Relaxed structures: Fm-3m SrO(100) on Fd-3m La2Zr2O7(110)

6 cells of SrO(100) on 1 of La2Zr2O7(110), with [011] along [1-10]; the film is strained by +4.7% and −1.3% in the plane and −0.8% along its normal. The learned potential PET-MAD placed the film on the substrate, for up to three pairs of terminations. DFT then relaxed up to 6 Å on each side of the interface, with the rest of the substrate held and the rest of the film rigid, and the same atoms of each slab alone.

The interface (20 La, 112 O, 42 Sr and 20 Zr atoms), relaxed in r2SCAN+rVV10:
194
Lattice="7.6252 0 0 0 10.7837 0 0 0 50.4" pbc="T T F"
O 1.7 8.136 6.77
O 5.925 8.134 6.776
La 3.809 9.623 6.999
Zr 0 9.255 7.096
O 1.493 0.008 7.323
O 6.132 0.007 7.322
O 3.814 0.68 8.644
La 1.927 6.744 8.776
La 5.697 6.744 8.771
O 3.81 8.34 8.81
Zr 1.81 1.202 8.939
Zr 5.815 1.199 8.939
O 0 2.134 8.865
O 3.813 5.228 8.854
O 0 5.549 8.923
O 0.003 8.571 8.929
O 2.254 2.711 10.316
O 5.368 2.712 10.312
O 1.597 10.747 10.462
O 6.027 10.748 10.463
Zr 3.811 4.118 10.622
La 7.624 4.053 10.616
Zr 0 9.361 10.842
La 3.812 9.314 10.851
O 2.242 5.39 11.126
O 5.381 5.387 11.131
O 1.597 8.108 11.104
O 6.028 8.105 11.099
O 3.813 0 12.661
La 1.906 1.348 12.661
La 5.719 1.348 12.661
O 0 2.696 12.661
O 3.813 3.158 12.661
O 0 5.854 12.661
Zr 1.906 6.74 12.661
Zr 5.719 6.74 12.661
O 3.813 7.626 12.661
O 0 10.322 12.661
O 2.233 5.392 14.241
O 5.392 5.392 14.241
O 1.579 8.088 14.241
O 6.046 8.088 14.241
La 0 4.044 14.568
Zr 3.813 4.044 14.568
Zr 0 9.436 14.568
La 3.813 9.436 14.568
O 1.579 0 14.894
O 6.046 0 14.894
O 2.233 2.696 14.894
O 5.392 2.696 14.894
O 3.813 0.462 16.474
Zr 1.906 1.348 16.474
Zr 5.719 1.348 16.474
O 0 2.234 16.474
O 3.813 4.93 16.474
O 0 5.392 16.474
La 1.906 6.74 16.474
La 5.719 6.74 16.474
O 3.813 8.088 16.474
O 0 8.55 16.474
O 1.579 0 18.053
O 6.046 0 18.053
O 2.233 2.696 18.053
O 5.392 2.696 18.053
La 0 4.044 18.38
Zr 3.813 4.044 18.38
Zr 0 9.436 18.38
La 3.813 9.436 18.38
O 2.233 5.392 18.707
O 5.392 5.392 18.707
O 1.579 8.088 18.707
O 6.046 8.088 18.707
O 3.813 0 20.287
La 1.906 1.348 20.287
La 5.719 1.348 20.287
O 0 2.696 20.287
O 3.813 3.158 20.287
O 0 5.854 20.287
Zr 1.906 6.74 20.287
Zr 5.719 6.74 20.287
O 3.813 7.626 20.287
O 0 10.322 20.287
O 2.243 5.388 21.836
O 5.383 5.388 21.836
O 1.583 8.095 21.846
O 6.043 8.095 21.847
La 3.812 9.319 22.088
Zr 0 9.362 22.168
La 0 4.05 22.33
Zr 3.813 4.116 22.343
O 1.623 10.748 22.526
O 6.002 10.748 22.526
O 2.234 2.713 22.643
O 5.391 2.713 22.643
Zr 1.82 1.232 24.023
Zr 5.805 1.232 24.023
O 3.813 8.216 24.035
O 0 2.143 24.136
O 3.813 5.161 24.115
O 0 5.491 24.073
La 1.913 6.757 24.09
La 5.714 6.758 24.09
O 0 8.641 24.052
O 3.813 0.78 24.34
O 1.512 0.105 25.762
O 6.113 0.105 25.762
La 3.812 9.587 25.927
Zr 0 9.339 26.036
O 1.731 8.118 26.091
O 5.895 8.118 26.091
O 0 9.486 28.129
Sr 1.858 0.669 28.283
Sr 5.767 0.669 28.283
O 3.813 9.541 28.26
O 3.813 2.306 28.424
Sr 1.899 4.112 28.358
Sr 5.729 4.112 28.357
Sr 1.911 7.532 28.396
Sr 5.714 7.532 28.396
O 0 2.349 28.499
O 0 5.841 28.528
O 3.813 5.857 28.504
O 1.889 0.491 30.853
O 5.737 0.491 30.853
Sr 0 2.319 30.922
Sr 3.813 2.307 30.89
O 1.92 4.102 30.89
O 5.707 4.102 30.89
Sr 0 5.885 30.942
Sr 3.813 5.885 30.939
O 1.897 7.735 30.914
O 5.729 7.735 30.914
Sr 0 9.502 30.88
Sr 3.813 9.516 30.855
Sr 1.907 0.513 33.447
Sr 5.72 0.513 33.447
O 0.001 2.31 33.447
O 3.813 2.31 33.447
Sr 1.907 4.107 33.447
Sr 5.72 4.107 33.447
O 0.001 5.904 33.447
O 3.813 5.904 33.447
Sr 1.907 7.702 33.447
Sr 5.72 7.702 33.447
O 0.001 9.499 33.447
O 3.813 9.499 33.447
O 1.907 0.513 36.002
O 5.72 0.513 36.002
Sr 0.001 2.31 36.002
Sr 3.813 2.31 36.002
O 1.907 4.107 36.002
O 5.72 4.107 36.002
Sr 0.001 5.904 36.002
Sr 3.813 5.904 36.002
O 1.907 7.702 36.002
O 5.72 7.702 36.002
Sr 0.001 9.499 36.002
Sr 3.813 9.499 36.002
Sr 1.907 0.513 38.557
Sr 5.72 0.513 38.557
O 0.001 2.31 38.557
O 3.813 2.31 38.557
Sr 1.907 4.107 38.557
Sr 5.72 4.107 38.557
O 0.001 5.904 38.557
O 3.813 5.904 38.557
Sr 1.907 7.702 38.557
Sr 5.72 7.702 38.557
O 0.001 9.499 38.557
O 3.813 9.499 38.557
O 1.904 0.514 41.116
O 5.716 0.514 41.116
Sr 0.002 2.313 41.113
Sr 3.814 2.313 41.113
O 1.904 4.108 41.116
O 5.716 4.108 41.116
Sr 0.002 5.907 41.113
Sr 3.814 5.907 41.113
O 1.904 7.703 41.116
O 5.716 7.703 41.116
Sr 0.002 9.502 41.113
Sr 3.814 9.502 41.113
Sr 1.906 0.513 43.632
Sr 5.718 0.513 43.632
O 3.811 2.304 43.57
O 7.624 2.304 43.57
Sr 1.906 4.107 43.632
Sr 5.718 4.107 43.632
O 3.811 5.899 43.57
O 7.624 5.899 43.57
Sr 1.906 7.702 43.632
Sr 5.718 7.702 43.632
O 3.811 9.493 43.57
O 7.624 9.493 43.57

The strained slab of Fm-3m SrO(100) alone (42 O and 42 Sr atoms), relaxed in r2SCAN+rVV10:
84
Lattice="7.6252 0 0 0 10.7837 0 0 0 28.8" pbc="T T F"
Sr 1.908 0.519 6.782
Sr 5.721 0.519 6.782
O 0.002 2.314 6.835
O 3.814 2.314 6.835
Sr 1.908 4.114 6.782
Sr 5.721 4.114 6.782
O 0.002 5.909 6.835
O 3.814 5.909 6.835
Sr 1.908 7.708 6.782
Sr 5.721 7.708 6.782
O 0.002 9.503 6.835
O 3.814 9.503 6.835
O 1.908 0.519 9.273
O 5.721 0.519 9.273
Sr 0.002 2.316 9.299
Sr 3.814 2.316 9.299
O 1.908 4.114 9.273
O 5.721 4.114 9.273
Sr 0.002 5.911 9.299
Sr 3.814 5.911 9.299
O 1.908 7.709 9.273
O 5.721 7.709 9.273
Sr 0.002 9.506 9.299
Sr 3.814 9.506 9.299
Sr 1.909 0.519 11.846
Sr 5.722 0.519 11.846
O 0.003 2.317 11.846
O 3.815 2.317 11.846
Sr 1.909 4.114 11.846
Sr 5.722 4.114 11.846
O 0.003 5.911 11.846
O 3.815 5.911 11.846
Sr 1.909 7.708 11.846
Sr 5.722 7.708 11.846
O 0.003 9.506 11.846
O 3.815 9.506 11.846
O 1.909 0.519 14.4
O 5.722 0.519 14.4
Sr 0.003 2.317 14.4
Sr 3.815 2.317 14.4
O 1.909 4.114 14.4
O 5.722 4.114 14.4
Sr 0.003 5.911 14.4
Sr 3.815 5.911 14.4
O 1.909 7.708 14.4
O 5.722 7.708 14.4
Sr 0.003 9.506 14.4
Sr 3.815 9.506 14.4
Sr 1.909 0.519 16.955
Sr 5.722 0.519 16.955
O 0.003 2.317 16.955
O 3.815 2.317 16.955
Sr 1.909 4.114 16.955
Sr 5.722 4.114 16.955
O 0.003 5.911 16.955
O 3.815 5.911 16.955
Sr 1.909 7.708 16.955
Sr 5.722 7.708 16.955
O 0.003 9.506 16.955
O 3.815 9.506 16.955
O 1.906 0.52 19.514
O 5.718 0.52 19.514
Sr 0.004 2.319 19.511
Sr 3.816 2.319 19.511
O 1.906 4.115 19.514
O 5.718 4.115 19.514
Sr 0.004 5.914 19.511
Sr 3.816 5.914 19.511
O 1.906 7.71 19.514
O 5.718 7.71 19.514
Sr 0.004 9.508 19.511
Sr 3.816 9.508 19.511
Sr 1.908 0.519 22.03
Sr 5.72 0.519 22.03
O 0.001 2.311 21.968
O 3.814 2.311 21.968
Sr 1.908 4.114 22.03
Sr 5.72 4.114 22.03
O 0.001 5.905 21.968
O 3.814 5.905 21.968
Sr 1.908 7.708 22.03
Sr 5.72 7.708 22.03
O 0.001 9.5 21.968
O 3.814 9.5 21.968
